Relaxed structures from a DFT study of interstitial O in amorphous In-Ga-Zn oxide (In:Ga:Zn = 2:1:2)

They can include metastable forms and reference structures, such as a clean host or a free molecule. Learned potentials proposed many of the starting structures, and made any amorphous part.

A periodic cell (Ga14In28O92Zn28, charge -2), relaxed in r2SCAN:
162
Lattice="12.7405 0 0 0 12.7405 0 0 0 12.7405" pbc="T T T"
O 6.001 7.23 0.055
Ga 3.284 1.422 0.304
Ga 8.082 11.665 0.292
O 2.233 12.586 0.406
O 1.296 9.591 0.549
In 1.663 4.776 0.69
In 11.002 5.302 0.728
O 11.895 11.979 0.653
O 12.597 3.616 0.794
Zn 4.267 7.671 0.938
O 3.065 3.184 0.985
O 0.366 6.434 1.046
O 9.729 7.16 1.031
Ga 8.379 2.565 1.227
In 4.887 4.239 1.346
In 7.722 6.419 1.261
O 7.878 0.434 1.385
O 10.165 1.876 1.377
O 3.451 5.94 1.365
O 9.401 10.85 1.358
O 9.037 4.413 1.687
In 5.871 0.638 1.909
O 6.516 2.705 1.933
In 0.156 10.653 1.979
O 7.576 8.479 2.087
In 9.618 8.919 2.201
In 10.104 0.008 2.259
O 3.803 1.042 2.253
O 6.371 5.401 2.42
O 11.755 8.897 2.469
O 4.459 8.548 2.658
O 11.402 5.189 2.834
In 12.58 3.379 2.899
Zn 12.709 6.978 2.876
O 5.297 11.552 2.936
Zn 3.302 12.044 2.954
O 1.692 4.351 3.096
O 0.944 1.652 3.324
In 6.211 9.411 3.328
O 1.875 10.756 3.263
Ga 9.787 4.191 3.42
O 11.595 11.707 3.359
In 2.854 2.497 3.505
O 4.505 3.836 3.498
Ga 6.596 3.851 3.474
In 3.119 5.839 3.465
Zn 2.819 9.039 3.467
O 1.77 7.442 3.644
O 8.28 3.092 3.904
O 9.031 0.099 4.081
Zn 12.62 0.342 4.107
O 10.967 2.794 4.079
O 9.569 9.16 4.347
Zn 11.539 9.188 4.502
O 9.47 5.54 4.736
Zn 8.981 11.041 4.678
O 12.184 7.264 4.751
O 7.017 10.656 4.843
O 6.037 1.374 4.92
O 3.355 12.469 4.916
O 6.571 7.965 5.042
In 5.425 12.101 5.153
In 8.143 1.469 5.331
O 6.46 4.372 5.261
O 3.75 6.083 5.354
Ga 11.048 6.104 5.54
Zn 1.149 7.867 5.582
O 2.887 9.207 5.608
In 1.917 11.088 5.557
O 2.957 2.545 5.722
O 0.137 9.813 5.717
In 8.536 7.949 5.866
O 0.366 12.625 5.872
In 5.007 2.943 6.024
Zn 11.098 2.89 5.973
Zn 8.311 4.537 5.995
In 5.729 6.229 6
O 11.846 4.712 6.362
O 9.966 11.258 6.393
Zn 6.135 9.368 6.489
O 9.189 2.874 6.623
O 10.328 7.365 6.691
In 1.665 1.279 6.851
Zn 2.929 5.311 6.895
O 7.719 6.193 6.947
O 5.117 10.893 6.856
O 7.522 0.04 7.033
In 11.898 11.112 7.101
O 12.476 2.345 7.215
O 1.935 7.159 7.325
Ga 3.244 8.454 7.253
O 4.808 4.696 7.384
O 5.016 7.788 7.356
O 7.915 9.405 7.359
Ga 8.478 11.21 7.432
O 6.478 2.611 7.571
O 2.158 11.838 7.588
Ga 0.024 4.228 7.894
O 1.82 4.51 8.179
O 4.595 0.599 8.271
Ga 6.395 0.9 8.278
In 11.178 7.682 8.507
O 12.01 9.506 8.512
In 3.986 11.321 8.522
Zn 8.792 3.006 8.557
Ga 5.87 4.04 8.804
Zn 8.308 6.135 8.815
O 3.251 9.394 8.823
O 12.057 12.289 8.777
O 12.346 6.035 8.889
O 1.66 1.436 8.958
Ga 5.279 7.374 9.142
In 11.714 1.516 9.167
O 8.709 11.172 9.233
O 9.634 1.423 9.345
Zn 1.222 12.263 9.262
O 9.519 4.721 9.402
O 6.367 5.893 9.438
In 1.652 6.23 9.509
O 9.324 7.697 9.5
Zn 3.512 1.531 9.608
O 12.298 3.507 9.578
Zn 8.089 9.315 9.566
O 4.704 3.073 9.851
O 7.353 3.483 9.868
O 3.723 6.749 9.925
O 6.16 8.793 9.897
Ga 8.723 0.041 10.13
O 6.892 0.521 10.055
Zn 12.738 9.79 10.216
Zn 11.277 5.013 10.336
O 1.208 8.063 10.631
Zn 3.137 8.517 10.563
O 3.958 11.674 10.618
Zn 1.066 2.833 10.694
O 1.059 11.249 10.87
Zn 3.586 3.999 11.138
Ga 8.685 4.128 11.162
O 1.822 4.797 11.245
O 12.394 1.451 11.284
Zn 5.555 12.433 11.314
O 2.727 2.056 11.35
Zn 6.175 2.556 11.39
Zn 6.254 5.865 11.412
In 9.644 7.687 11.633
O 11.399 6.508 11.659
O 8.318 9.275 11.664
O 11.34 9.272 11.654
O 9.308 12.243 11.769
O 10.432 3.958 11.868
O 8.199 5.844 11.859
In 6.239 9.157 11.976
O 5.288 4.34 12.078
O 7.944 2.753 12.211
O 4.014 9.099 12.217
In 2.706 10.799 12.167
Zn 0.477 12.731 12.196
Zn 10.675 10.937 12.29
In 0.151 7.996 12.461
O 5.145 1.151 12.588
Zn 11.286 2.34 12.591
O 6.392 11.166 12.582

A periodic cell (Ga14In28O92Zn28, charge -2), relaxed in HSE06:
162
Lattice="12.7405 0 0 0 12.7405 0 0 0 12.7405" pbc="T T T"
O 6.008 7.25 0.061
Ga 3.288 1.413 0.285
Ga 8.075 11.63 0.291
O 2.265 12.555 0.416
O 1.284 9.588 0.527
O 11.928 11.948 0.616
In 1.659 4.79 0.696
In 11.002 5.302 0.74
O 3.127 3.256 0.778
O 12.604 3.617 0.816
Zn 4.264 7.692 0.938
O 0.383 6.447 1.038
O 9.724 7.162 1.043
Ga 8.398 2.583 1.23
In 7.72 6.44 1.263
O 7.867 0.379 1.393
O 10.149 1.842 1.382
In 4.897 4.269 1.352
O 3.458 5.959 1.386
O 9.402 10.825 1.357
O 9.065 4.398 1.706
In 5.863 0.653 1.877
O 6.56 2.683 1.953
In 0.148 10.651 1.962
O 7.591 8.459 2.125
O 3.776 1.114 2.223
In 9.622 8.91 2.216
In 10.039 12.735 2.273
O 6.404 5.385 2.413
O 11.749 8.908 2.484
O 4.458 8.604 2.644
O 11.425 5.2 2.829
In 12.598 3.393 2.908
Zn 12.705 6.994 2.874
O 5.273 11.618 2.91
Zn 3.276 12.074 2.897
O 1.737 4.311 3.049
O 1.858 10.762 3.238
In 6.217 9.377 3.339
O 11.582 11.745 3.309
O 0.951 1.685 3.384
O 4.506 3.818 3.445
Ga 9.802 4.199 3.433
Ga 6.589 3.841 3.483
In 3.108 5.827 3.465
Zn 2.808 9.043 3.471
In 2.872 2.472 3.583
O 1.775 7.429 3.647
O 8.278 3.129 3.971
O 9.018 0.104 4.112
Zn 12.602 0.35 4.099
O 10.986 2.825 4.085
O 9.556 9.159 4.356
Zn 11.528 9.185 4.513
O 9.487 5.546 4.738
Zn 8.949 11.038 4.7
O 12.181 7.271 4.761
O 6.976 10.661 4.806
O 3.326 12.489 4.863
O 6.03 1.373 4.989
O 6.577 7.961 5.054
In 5.384 12.109 5.104
O 6.416 4.366 5.265
O 3.773 6.043 5.334
In 8.131 1.468 5.353
In 1.912 11.108 5.534
Ga 11.046 6.118 5.553
Zn 1.146 7.879 5.577
O 2.876 9.231 5.596
O 0.133 9.838 5.711
O 2.982 2.53 5.756
In 8.531 7.953 5.883
O 0.362 12.63 5.862
Zn 11.072 2.917 5.988
Zn 8.294 4.526 5.956
In 5.731 6.228 6.006
In 5.019 2.94 6.09
O 11.833 4.73 6.386
O 9.972 11.244 6.399
Zn 6.131 9.392 6.484
O 9.171 2.871 6.639
O 10.323 7.376 6.7
In 1.629 1.286 6.84
O 5.095 10.916 6.814
Zn 2.942 5.345 6.918
O 7.72 6.187 6.937
O 7.558 0.049 7.065
In 11.899 11.112 7.099
O 12.463 2.357 7.215
Ga 3.238 8.464 7.235
O 1.943 7.165 7.292
O 5.008 7.792 7.338
O 7.91 9.423 7.343
O 4.811 4.7 7.411
Ga 8.499 11.216 7.452
O 6.472 2.617 7.621
O 2.168 11.855 7.559
Ga 0.019 4.232 7.902
O 1.805 4.533 8.179
O 4.614 0.592 8.279
Ga 6.408 0.892 8.289
In 11.185 7.686 8.507
O 12.003 9.509 8.51
In 3.983 11.33 8.494
Zn 8.783 2.995 8.582
O 12.067 12.31 8.747
Zn 8.311 6.125 8.811
O 3.251 9.411 8.79
O 1.66 1.446 8.923
Ga 5.851 4.045 8.85
O 12.346 6.049 8.911
Ga 5.273 7.368 9.12
In 11.713 1.519 9.173
O 8.725 11.159 9.244
Zn 1.226 12.273 9.235
O 9.642 1.412 9.361
O 9.51 4.713 9.426
O 6.364 5.901 9.443
In 1.653 6.196 9.545
O 9.34 7.684 9.502
Zn 3.509 1.555 9.569
O 12.289 3.505 9.574
Zn 8.101 9.303 9.575
O 4.692 3.076 9.895
O 7.347 3.497 9.895
O 3.708 6.765 9.884
O 6.16 8.78 9.875
Ga 8.729 0.028 10.14
O 6.905 0.504 10.056
Zn 0.001 9.781 10.216
Zn 11.272 5.012 10.345
Zn 3.127 8.524 10.522
O 1.205 8.042 10.627
O 3.974 11.626 10.597
Zn 1.062 2.83 10.695
O 1.079 11.246 10.84
Ga 8.691 4.134 11.181
O 12.392 1.45 11.284
O 2.692 1.958 11.322
Zn 3.583 3.9 11.28
O 1.821 4.773 11.253
Zn 5.553 12.413 11.301
Zn 6.194 2.563 11.409
Zn 6.269 5.877 11.418
In 9.649 7.676 11.639
O 11.344 9.255 11.648
O 11.392 6.501 11.686
O 8.304 9.233 11.661
O 9.296 12.211 11.771
O 10.437 3.962 11.89
O 8.208 5.845 11.882
In 6.221 9.149 11.938
O 5.343 4.348 12.103
In 2.705 10.789 12.148
O 7.969 2.746 12.219
O 3.999 9.092 12.191
Zn 0.501 12.719 12.176
Zn 10.679 10.925 12.296
In 0.155 7.991 12.449
O 5.15 1.135 12.579
Zn 11.289 2.339 12.607
O 6.397 11.133 12.554
